Relaxed structures from a DFT study of these cases:
- (1-ethyl-1,4-cyclohexadiene)(ethylbenzene)ruthenium adsorbed on a full inhibitor layer of butylphosphonic acid (bound by BuPO3H2 → PC4H10O3* + ½ H2; 5.6 per nm²) on bare TiN(100)
- the reaction [C4H10O3P]* + Ru(PhEt)(Et-chd) → [C4H10O3P]Ru(PhEt)* + Et-chd (Ru(PhEt)(Et-chd) = (1-ethyl-1,4-cyclohexadiene)(ethylbenzene)ruthenium) at a full inhibitor layer of butylphosphonic acid (bound by BuPO3H2 → PC4H10O3* + ½ H2; 5.6 per nm²) on bare TiN(100)
- the reaction Ru(PhEt)(Et-chd) → Ru(PhEt)* + Et-chd* (Ru(PhEt)(Et-chd) = (1-ethyl-1,4-cyclohexadiene)(ethylbenzene)ruthenium) at a full inhibitor layer of butylphosphonic acid (bound by BuPO3H2 → PC4H10O3* + ½ H2; 5.6 per nm²) on bare TiN(100)
- (1-ethyl-1,4-cyclohexadiene)(ethylbenzene)ruthenium adsorbed on a full inhibitor layer of butylphosphonic acid (bound by BuPO3H2 → PC4H10O3* + ½ H2; 5.6 per nm²), less one molecule per cell, on bare TiN(100)
- the reaction [C4H10O3P]* + Ru(PhEt)(Et-chd) → [C4H10O3P]Ru(PhEt)* + Et-chd (Ru(PhEt)(Et-chd) = (1-ethyl-1,4-cyclohexadiene)(ethylbenzene)ruthenium) at a full inhibitor layer of butylphosphonic acid (bound by BuPO3H2 → PC4H10O3* + ½ H2; 5.6 per nm²), less one molecule per cell, on bare TiN(100)
- the reaction Ru(PhEt)(Et-chd) → Ru(PhEt)* + Et-chd* (Ru(PhEt)(Et-chd) = (1-ethyl-1,4-cyclohexadiene)(ethylbenzene)ruthenium) at a full inhibitor layer of butylphosphonic acid (bound by BuPO3H2 → PC4H10O3* + ½ H2; 5.6 per nm²), less one molecule per cell, on bare TiN(100)

They can include metastable forms and reference structures, such as a clean host or a free molecule. Learned potentials proposed many of the starting structures, and made any amorphous part.

A slab (C52H112N80O27P9RuTi80), relaxed in r2SCAN+rVV10 with the first 80 atoms held:
361
Lattice="13.3585 0 0 0 13.3585 0 0 0 35" pbc="T T F"
N 0 0 6
N 6.679 0 6
Ti 4.676 0.668 6
Ti 11.355 0.668 6
N 2.672 1.336 6
N 9.351 1.336 6
Ti 0.668 2.004 6
Ti 7.347 2.004 6
N 5.343 2.672 6
N 12.023 2.672 6
Ti 3.34 3.34 6
Ti 10.019 3.34 6
N 1.336 4.008 6
N 8.015 4.008 6
Ti 6.011 4.676 6
Ti 12.691 4.676 6
N 4.008 5.343 6
N 10.687 5.343 6
Ti 2.004 6.011 6
Ti 8.683 6.011 6
N 0 6.679 6
N 6.679 6.679 6
Ti 4.676 7.347 6
Ti 11.355 7.347 6
N 2.672 8.015 6
N 9.351 8.015 6
Ti 0.668 8.683 6
Ti 7.347 8.683 6
N 5.343 9.351 6
N 12.023 9.351 6
Ti 3.34 10.019 6
Ti 10.019 10.019 6
N 1.336 10.687 6
N 8.015 10.687 6
Ti 6.011 11.355 6
Ti 12.691 11.355 6
N 4.008 12.023 6
N 10.687 12.023 6
Ti 2.004 12.691 6
Ti 8.683 12.691 6
Ti 0 0 8.112
Ti 6.679 0 8.112
N 4.676 0.668 8.112
N 11.355 0.668 8.112
Ti 2.672 1.336 8.112
Ti 9.351 1.336 8.112
N 0.668 2.004 8.112
N 7.347 2.004 8.112
Ti 5.343 2.672 8.112
Ti 12.023 2.672 8.112
N 3.34 3.34 8.112
N 10.019 3.34 8.112
Ti 1.336 4.008 8.112
Ti 8.015 4.008 8.112
N 6.011 4.676 8.112
N 12.691 4.676 8.112
Ti 4.008 5.343 8.112
Ti 10.687 5.343 8.112
N 2.004 6.011 8.112
N 8.683 6.011 8.112
Ti 0 6.679 8.112
Ti 6.679 6.679 8.112
N 4.676 7.347 8.112
N 11.355 7.347 8.112
Ti 2.672 8.015 8.112
Ti 9.351 8.015 8.112
N 0.668 8.683 8.112
N 7.347 8.683 8.112
Ti 5.343 9.351 8.112
Ti 12.023 9.351 8.112
N 3.34 10.019 8.112
N 10.019 10.019 8.112
Ti 1.336 10.687 8.112
Ti 8.015 10.687 8.112
N 6.011 11.355 8.112
N 12.691 11.355 8.112
Ti 4.008 12.023 8.112
Ti 10.687 12.023 8.112
N 2.004 12.691 8.112
N 8.683 12.691 8.112
Ti 4.676 0.674 10.235
Ti 11.354 0.662 10.226
Ti 0.667 2.008 10.232
Ti 7.352 2.006 10.226
Ti 3.337 3.335 10.227
Ti 10.019 3.34 10.224
Ti 6 4.658 10.224
Ti 12.685 4.672 10.225
N 10.689 5.344 10.247
Ti 1.995 6.015 10.238
Ti 8.693 5.985 10.212
N 6.679 6.679 10.232
Ti 4.657 7.35 10.216
Ti 11.376 7.346 10.221
N 9.352 8.015 10.234
Ti 0.679 8.683 10.226
Ti 7.334 8.712 10.216
Ti 3.349 10.023 10.238
Ti 10.026 10.038 10.214
Ti 6.015 11.352 10.224
Ti 12.694 11.36 10.229
Ti 2.007 12.689 10.227
Ti 8.678 12.687 10.23
N 0.003 0.002 10.259
N 6.679 0.001 10.259
N 2.671 1.335 10.26
N 9.351 1.334 10.261
N 5.343 2.668 10.258
N 12.021 2.669 10.26
N 1.334 4.01 10.259
N 8.013 4.004 10.25
N 4.002 5.342 10.25
N 0.003 6.679 10.259
N 2.671 8.018 10.26
N 5.341 9.351 10.254
N 12.027 9.353 10.25
N 1.341 10.687 10.259
N 8.018 10.69 10.26
N 4.012 12.026 10.263
N 10.688 12.027 10.256
Ti 6.682 6.679 12.21
Ti 9.346 8.013 12.21
N 4.67 0.687 12.312
N 11.36 0.65 12.287
N 0.656 2.022 12.308
N 7.353 1.992 12.293
N 3.342 3.329 12.296
N 10.007 3.354 12.296
N 6.002 4.7 12.306
N 12.69 4.662 12.288
Ti 3.997 5.342 12.34
Ti 10.667 5.346 12.349
N 1.994 6.03 12.326
N 8.674 6.027 12.332
N 4.69 7.326 12.287
N 11.333 7.368 12.299
N 0.676 8.668 12.29
N 7.36 8.667 12.34
Ti 12.029 9.359 12.341
N 3.345 10.033 12.326
N 10.027 9.992 12.281
N 6.024 11.334 12.287
N 12.687 11.371 12.304
N 2.014 12.676 12.29
N 8.677 12.704 12.303
Ti 6.69 0.001 12.379
Ti 13.357 0.001 12.364
Ti 2.678 1.342 12.384
Ti 9.346 1.342 12.371
Ti 5.35 2.682 12.363
Ti 12.023 2.672 12.387
Ti 1.326 4.016 12.359
Ti 8.019 4.022 12.372
Ti 13.353 6.685 12.384
Ti 2.684 8.019 12.367
Ti 5.367 9.341 12.378
Ti 1.349 10.687 12.378
Ti 8.011 10.668 12.404
Ti 4.012 12.024 12.369
Ti 10.688 12.019 12.384
O 2.481 1.224 14.364
O 9.535 1.418 14.448
O 11.826 2.534 14.362
O 7.867 3.938 14.357
O 3.807 5.213 14.414
O 10.808 5.399 14.404
O 13.078 6.598 14.368
O 5.265 9.162 14.376
O 12.238 9.469 14.425
O 1.174 10.565 14.364
O 8.226 10.722 14.405
O 10.509 11.875 14.355
O 6.521 13.243 14.356
O 0.195 0.094 14.453
O 5.563 2.825 14.459
O 1.495 4.133 14.458
O 2.939 8.101 14.474
O 4.228 12.134 14.46
H 11.528 8.37 15.135
P 1.299 0.828 15.233
P 10.643 2.141 15.235
P 6.643 3.64 15.198
H 5.146 5.158 15.161
P 11.83 6.253 15.164
P 4.059 8.832 15.238
P 13.345 10.18 15.226
P 9.312 11.446 15.196
P 5.337 12.873 15.234
H 8.882 0.176 15.316
H 4.959 1.625 15.297
H 0.833 2.914 15.31
H 10.156 4.219 15.311
P 2.569 4.869 15.259
H 2.262 6.988 15.29
H 3.643 10.939 15.287
H 12.915 12.266 15.315
O 11.101 7.573 15.603
O 6.005 5.002 15.669
O 4.789 0.831 15.889
O 0.731 2.125 15.913
O 10.092 3.436 15.926
O 2.029 6.198 15.879
O 3.498 10.141 15.886
O 12.778 11.47 15.911
O 8.762 12.738 15.906
H 10.149 9.475 16.131
H 0.641 8.156 16.24
H 11.291 0.135 16.298
H 4.786 6.862 16.342
H 6.043 10.896 16.304
H 1.988 12.197 16.299
H 7.423 1.78 16.356
H 3.211 2.892 16.387
H 12.513 4.387 16.408
C 11.162 1.164 16.642
C 0.502 9.174 16.613
C 9.824 10.421 16.561
C 1.841 13.224 16.643
C 7.166 2.793 16.685
C 3.068 3.93 16.7
C 12.316 5.431 16.674
C 4.624 7.892 16.658
C 5.87 11.919 16.651
H 2.831 0.268 16.874
H 12.154 1.548 16.892
H 13.278 5.871 16.949
H 5.619 8.299 16.873
H 1.494 9.558 16.866
H 6.852 12.336 16.885
H 8.108 3.266 16.97
H 4.053 4.321 16.97
H 10.707 10.902 16.99
H 7.896 9.678 17.185
H 10.336 5.189 17.524
H 9.247 0.89 17.622
H 5.238 2.349 17.581
H 11.985 8.76 17.612
C 8.777 10.148 17.636
H 1.135 3.68 17.651
H 2.746 7.589 17.684
H 3.997 11.543 17.675
H 13.316 12.894 17.663
C 11.33 5.521 17.836
C 12.961 9.189 17.85
C 10.256 1.22 17.873
C 6.211 2.743 17.876
C 2.139 4.019 17.914
C 3.753 7.947 17.91
C 4.98 11.963 17.893
C 0.957 13.265 17.89
H 11.228 6.565 18.146
H 8.441 11.09 18.081
H 0.845 0.943 18.227
H 10.175 2.255 18.221
H 2.05 5.064 18.231
H 9.724 8.327 18.247
H 3.655 8.986 18.243
H 12.784 10.223 18.165
H 4.824 13.005 18.191
H 6.042 3.758 18.254
H 7.001 0.871 18.549
H 1.724 11.406 18.641
H 10.933 12.682 18.619
H 2.841 2.154 18.715
H 12.009 3.661 18.662
H 4.444 6.066 18.692
H 0.456 7.391 18.666
C 9.347 9.24 18.721
H 5.836 10.173 18.715
C 10.801 0.346 18.996
C 6.782 1.857 18.979
C 11.791 4.676 19.017
C 4.341 7.104 19.035
C 0.234 8.412 19.001
C 5.608 11.192 19.049
C 1.556 12.426 19.013
C 2.66 3.175 19.072
H 5.359 7.454 19.241
H 1.202 8.863 19.246
H 10.215 9.731 19.173
H 11.8 0.697 19.272
H 7.75 2.259 19.301
H 6.573 11.646 19.302
H 2.546 12.819 19.267
H 3.637 3.558 19.391
H 12.74 5.072 19.399
H 7.483 8.353 19.372
H 9.824 4.18 19.762
C 8.343 8.872 19.802
H 4.903 1.254 19.88
H 0.737 2.725 19.964
H 11.762 7.879 20.039
H 13.064 11.951 20.041
H 8.913 13.292 19.985
C 10.757 4.617 20.129
H 2.499 6.758 20.126
H 3.767 10.669 20.072
C 9.905 0.325 20.226
C 5.859 1.694 20.178
H 6.904 4.603 20.203
C 12.718 8.366 20.245
C 1.704 3.143 20.256
C 3.504 7.149 20.305
H 7.969 9.758 20.322
C 4.731 11.137 20.291
C 0.687 12.378 20.261
H 10.516 5.614 20.509
H 8.787 8.206 20.547
H 9.774 1.334 20.628
H 1.524 4.148 20.645
H 12.504 9.374 20.611
H 0.527 0.022 20.667
H 5.648 2.652 20.659
H 3.398 8.175 20.668
H 4.529 12.139 20.679
H 6.304 1.043 20.936
H 11.097 4.015 20.974
H 1.149 11.772 21.044
H 10.329 13.063 21.018
H 2.101 2.539 21.075
H 3.954 6.556 21.103
H 6.273 6.832 21.109
H 13.205 7.815 21.053
H 5.208 10.561 21.088
C 7.252 4.901 21.186
H 8.216 3.015 21.632
C 6.896 6.174 21.701
H 3.808 4.444 21.762
C 7.985 4.012 21.984
H 4.301 2.123 22.518
C 4.158 4.26 22.773
H 6.123 8.339 22.906
C 7.383 6.645 22.959
H 7.825 8.723 23.001
Ru 6.218 4.71 23.206
C 4.171 2.849 23.322
C 8.395 4.431 23.281
C 7.057 8.047 23.396
H 3.915 6.318 23.457
C 4.218 5.311 23.724
C 8.157 5.758 23.731
H 3.264 2.564 23.883
H 8.932 3.741 23.921
H 6.101 2.093 24.239
C 5.43 2.945 24.159
H 8.512 6.053 24.71
C 6.928 8.24 24.901
C 5.504 3.993 25.114
H 6.588 9.25 25.13
C 4.291 4.904 25.18
H 6.208 7.53 25.314
H 7.879 8.093 25.414
H 3.376 4.428 25.575
H 4.508 5.769 25.813
H 7.333 3.365 26.02
C 6.433 3.925 26.293
H 6.758 4.936 26.563
H 5.457 2.248 27.267
C 5.763 3.269 27.503
H 4.87 3.823 27.802
H 6.438 3.235 28.36

A slab (C52H112N80O27P9RuTi80), relaxed in r2SCAN+rVV10 with the first 80 atoms held:
361
Lattice="13.3585 0 0 0 13.3585 0 0 0 35" pbc="T T F"
N 0 0 6
N 6.679 0 6
Ti 4.676 0.668 6
Ti 11.355 0.668 6
N 2.672 1.336 6
N 9.351 1.336 6
Ti 0.668 2.004 6
Ti 7.347 2.004 6
N 5.343 2.672 6
N 12.023 2.672 6
Ti 3.34 3.34 6
Ti 10.019 3.34 6
N 1.336 4.008 6
N 8.015 4.008 6
Ti 6.011 4.676 6
Ti 12.691 4.676 6
N 4.008 5.343 6
N 10.687 5.343 6
Ti 2.004 6.011 6
Ti 8.683 6.011 6
N 0 6.679 6
N 6.679 6.679 6
Ti 4.676 7.347 6
Ti 11.355 7.347 6
N 2.672 8.015 6
N 9.351 8.015 6
Ti 0.668 8.683 6
Ti 7.347 8.683 6
N 5.343 9.351 6
N 12.023 9.351 6
Ti 3.34 10.019 6
Ti 10.019 10.019 6
N 1.336 10.687 6
N 8.015 10.687 6
Ti 6.011 11.355 6
Ti 12.691 11.355 6
N 4.008 12.023 6
N 10.687 12.023 6
Ti 2.004 12.691 6
Ti 8.683 12.691 6
Ti 0 0 8.112
Ti 6.679 0 8.112
N 4.676 0.668 8.112
N 11.355 0.668 8.112
Ti 2.672 1.336 8.112
Ti 9.351 1.336 8.112
N 0.668 2.004 8.112
N 7.347 2.004 8.112
Ti 5.343 2.672 8.112
Ti 12.023 2.672 8.112
N 3.34 3.34 8.112
N 10.019 3.34 8.112
Ti 1.336 4.008 8.112
Ti 8.015 4.008 8.112
N 6.011 4.676 8.112
N 12.691 4.676 8.112
Ti 4.008 5.343 8.112
Ti 10.687 5.343 8.112
N 2.004 6.011 8.112
N 8.683 6.011 8.112
Ti 0 6.679 8.112
Ti 6.679 6.679 8.112
N 4.676 7.347 8.112
N 11.355 7.347 8.112
Ti 2.672 8.015 8.112
Ti 9.351 8.015 8.112
N 0.668 8.683 8.112
N 7.347 8.683 8.112
Ti 5.343 9.351 8.112
Ti 12.023 9.351 8.112
N 3.34 10.019 8.112
N 10.019 10.019 8.112
Ti 1.336 10.687 8.112
Ti 8.015 10.687 8.112
N 6.011 11.355 8.112
N 12.691 11.355 8.112
Ti 4.008 12.023 8.112
Ti 10.687 12.023 8.112
N 2.004 12.691 8.112
N 8.683 12.691 8.112
Ti 4.676 0.675 10.236
Ti 11.357 0.663 10.226
Ti 0.667 2.007 10.228
Ti 7.352 2.005 10.227
Ti 3.337 3.334 10.226
Ti 10.017 3.339 10.224
Ti 5.999 4.658 10.223
Ti 12.686 4.671 10.225
N 10.689 5.343 10.245
Ti 1.995 6.016 10.236
Ti 8.693 5.985 10.211
N 6.678 6.679 10.232
Ti 4.656 7.35 10.216
Ti 11.376 7.345 10.219
N 9.351 8.014 10.232
Ti 0.68 8.684 10.226
Ti 7.334 8.711 10.216
N 12.028 9.353 10.248
Ti 3.347 10.024 10.24
Ti 10.026 10.036 10.215
Ti 6.015 11.352 10.224
Ti 12.695 11.36 10.228
Ti 2.004 12.689 10.226
Ti 8.678 12.688 10.234
N 0.002 0.002 10.262
N 6.679 0.001 10.259
N 2.671 1.335 10.261
N 9.352 1.333 10.262
N 5.343 2.668 10.258
N 12.021 2.67 10.259
N 1.334 4.01 10.259
N 8.012 4.003 10.251
N 4.001 5.342 10.25
N 0.003 6.678 10.259
N 2.671 8.019 10.26
N 5.34 9.351 10.253
N 1.34 10.687 10.262
N 8.019 10.691 10.259
N 4.011 12.026 10.263
N 10.687 12.027 10.253
Ti 6.683 6.679 12.209
Ti 9.344 8.014 12.208
N 4.668 0.688 12.311
N 11.36 0.651 12.288
N 0.657 2.027 12.295
N 7.354 1.991 12.294
N 3.342 3.328 12.296
N 10.006 3.353 12.296
N 6.002 4.7 12.306
N 12.69 4.662 12.288
Ti 3.997 5.343 12.341
Ti 10.666 5.347 12.345
N 1.994 6.03 12.325
N 8.673 6.027 12.331
N 4.69 7.326 12.285
N 11.333 7.366 12.297
N 0.678 8.669 12.291
N 7.361 8.667 12.34
Ti 12.028 9.35 12.335
N 3.343 10.034 12.33
N 10.028 9.993 12.284
N 6.024 11.334 12.286
N 12.684 11.369 12.304
N 2.013 12.675 12.286
N 8.682 12.702 12.317
Ti 6.692 -0.001 12.38
Ti 13.351 0 12.397
Ti 2.679 1.343 12.394
Ti 9.347 1.34 12.373
Ti 5.35 2.682 12.365
Ti 12.023 2.674 12.385
Ti 1.327 4.018 12.361
Ti 8.019 4.021 12.374
Ti 13.353 6.681 12.384
Ti 2.683 8.022 12.367
Ti 5.37 9.341 12.376
Ti 1.341 10.69 12.387
Ti 8.016 10.67 12.393
Ti 4.011 12.022 12.367
Ti 10.686 12.015 12.355
O 0.181 0.128 14.387
O 2.478 1.219 14.36
O 11.824 2.55 14.362
O 7.862 3.938 14.357
O 3.807 5.213 14.413
O 10.802 5.402 14.398
O 13.074 6.593 14.371
O 5.27 9.159 14.372
O 12.241 9.419 14.407
O 1.136 10.589 14.385
O 8.246 10.719 14.403
O 10.546 11.854 14.414
O 6.513 13.245 14.357
O 9.547 1.408 14.456
O 5.561 2.824 14.461
O 1.495 4.134 14.456
O 2.945 8.093 14.472
O 4.218 12.136 14.452
H 11.512 8.347 15.135
P 1.274 0.806 15.204
P 10.644 2.155 15.237
P 6.641 3.638 15.203
H 5.146 5.158 15.166
P 11.829 6.242 15.167
P 4.063 8.828 15.234
P 13.313 10.16 15.231
P 9.304 11.437 15.223
P 5.323 12.878 15.228
H 8.896 0.179 15.315
H 4.945 1.629 15.298
H 0.825 2.893 15.318
H 10.138 4.231 15.291
P 2.571 4.865 15.258
H 2.266 6.982 15.297
H 3.639 10.937 15.272
H 11.913 11.752 15.303
O 11.102 7.558 15.628
O 6.003 4.999 15.676
O 4.774 0.832 15.886
O 0.734 2.104 15.917
O 10.074 3.451 15.91
O 2.034 6.193 15.887
O 3.493 10.139 15.871
O 12.603 11.377 15.919
O 8.758 12.741 15.906
H 0.689 8.172 16.242
H 10.33 9.572 16.231
H 1.919 12.146 16.231
H 11.356 0.191 16.347
H 7.433 1.779 16.347
H 6.046 10.904 16.285
H 3.206 2.882 16.374
H 12.504 4.358 16.391
H 4.817 6.872 16.358
C 0.523 9.184 16.621
C 9.753 10.411 16.616
C 5.855 11.921 16.64
C 1.797 13.169 16.596
C 11.174 1.218 16.665
C 7.169 2.787 16.687
C 3.072 3.919 16.693
C 12.318 5.401 16.667
C 4.645 7.906 16.658
H 7.944 9.271 16.732
H 2.794 0.187 16.837
H 12.151 1.64 16.914
H 13.285 5.832 16.936
H 5.638 8.33 16.852
H 1.509 9.588 16.865
H 6.827 12.355 16.881
H 8.108 3.262 16.975
H 4.061 4.303 16.96
H 10.422 11.004 17.245
C 8.552 9.888 17.4
H 10.343 5.175 17.537
H 5.23 2.364 17.567
H 12.011 8.747 17.628
H 3.982 11.513 17.645
H 13.272 12.837 17.605
H 9.274 0.864 17.65
H 1.142 3.688 17.658
H 7.929 10.726 17.715
C 11.344 5.493 17.839
H 2.825 7.516 17.754
C 0.91 13.209 17.841
C 10.259 1.268 17.889
C 6.214 2.714 17.879
C 2.154 4.007 17.915
C 3.8 7.976 17.927
C 12.993 9.166 17.866
C 4.956 11.944 17.874
H 0.796 0.887 18.177
H 10.11 2.309 18.192
H 2.088 5.049 18.247
H 11.26 6.536 18.158
H 3.617 9.024 18.186
H 12.821 10.193 18.206
H 4.784 12.982 18.174
H 6.08 3.715 18.306
H 9.621 8.278 18.357
H 6.989 0.803 18.459
H 0.479 7.341 18.63
C 8.944 9.092 18.643
H 1.685 11.356 18.603
H 2.8 2.111 18.685
H 11.964 3.607 18.659
H 5.806 10.155 18.714
H 11.022 12.803 18.727
H 4.672 6.232 18.847
C 6.753 1.76 18.942
C 10.854 0.48 19.049
C 11.814 4.636 19.008
C 0.275 8.358 18.989
H 8.041 8.615 19.042
C 5.572 11.177 19.041
C 1.511 12.377 18.968
C 2.679 3.138 19.052
C 4.489 7.285 19.098
H 5.48 7.732 19.242
H 1.252 8.791 19.229
H 2.498 12.776 19.221
H 11.845 0.882 19.288
H 7.705 2.143 19.327
H 3.682 3.477 19.332
H 12.797 4.989 19.342
H 6.531 11.634 19.316
H 10.515 10.4 19.399
H 4.841 1.113 19.735
C 9.573 9.955 19.73
H 9.857 4.268 19.872
H 0.777 2.768 20.026
H 11.796 7.866 20.035
H 3.692 10.69 20.004
H 8.9 10.772 20.009
H 13.019 11.904 20.002
H 8.994 0.069 20.088
C 5.789 1.521 20.094
C 10.837 4.652 20.173
C 12.778 8.299 20.246
C 0.644 12.332 20.217
C 9.98 0.494 20.293
C 1.774 3.144 20.274
H 2.753 6.814 20.315
C 4.661 11.127 20.259
C 3.686 7.381 20.388
H 10.693 5.673 20.536
H 5.566 2.444 20.628
H 3.421 8.419 20.605
H 9.785 9.378 20.631
H 0.483 13.335 20.62
H 9.828 1.516 20.654
H 1.656 4.157 20.671
H 12.612 9.298 20.656
H 4.475 12.127 20.657
H 6.204 0.814 20.817
H 8.602 6.93 20.757
H 11.192 4.045 21.009
H 13.251 7.692 21.023
H 1.107 11.728 21.001
H 2.181 2.521 21.073
H 5.098 10.527 21.058
H 10.429 13.276 21.105
H 7.055 4.136 21.222
H 4.253 6.997 21.237
H 6.59 8.346 21.222
H 4.666 4.844 21.316
C 8.357 7.209 21.776
C 7.207 7.982 22.037
C 6.56 4.281 22.18
C 5.055 4.433 22.25
H 7.926 1.399 22.542
H 4.503 3.497 22.451
H 9.135 3.601 22.457
H 9.97 6.052 22.638
C 9.136 6.711 22.843
H 4.935 9.052 22.885
H 6.573 10.996 22.851
Ru 7.036 6.093 23.234
H 9.468 1.298 23.4
C 8.484 1.77 23.406
C 8.596 3.296 23.36
C 7.242 3.946 23.38
C 4.984 5.456 23.364
H 4.219 6.227 23.356
C 6.868 8.319 23.384
C 5.681 9.191 23.673
C 6.079 10.666 23.768
H 5.206 11.3 23.93
H 9.188 3.641 24.216
C 8.813 7.041 24.19
H 7.959 1.443 24.307
C 7.704 7.878 24.438
H 5.701 2.91 24.601
C 6.366 3.792 24.611
C 5.657 5.126 24.568
H 5.213 8.872 24.608
H 6.776 10.826 24.593
H 9.425 6.679 25.006
H 6.993 3.719 25.504
H 5.42 5.646 25.49
H 7.431 8.123 25.459
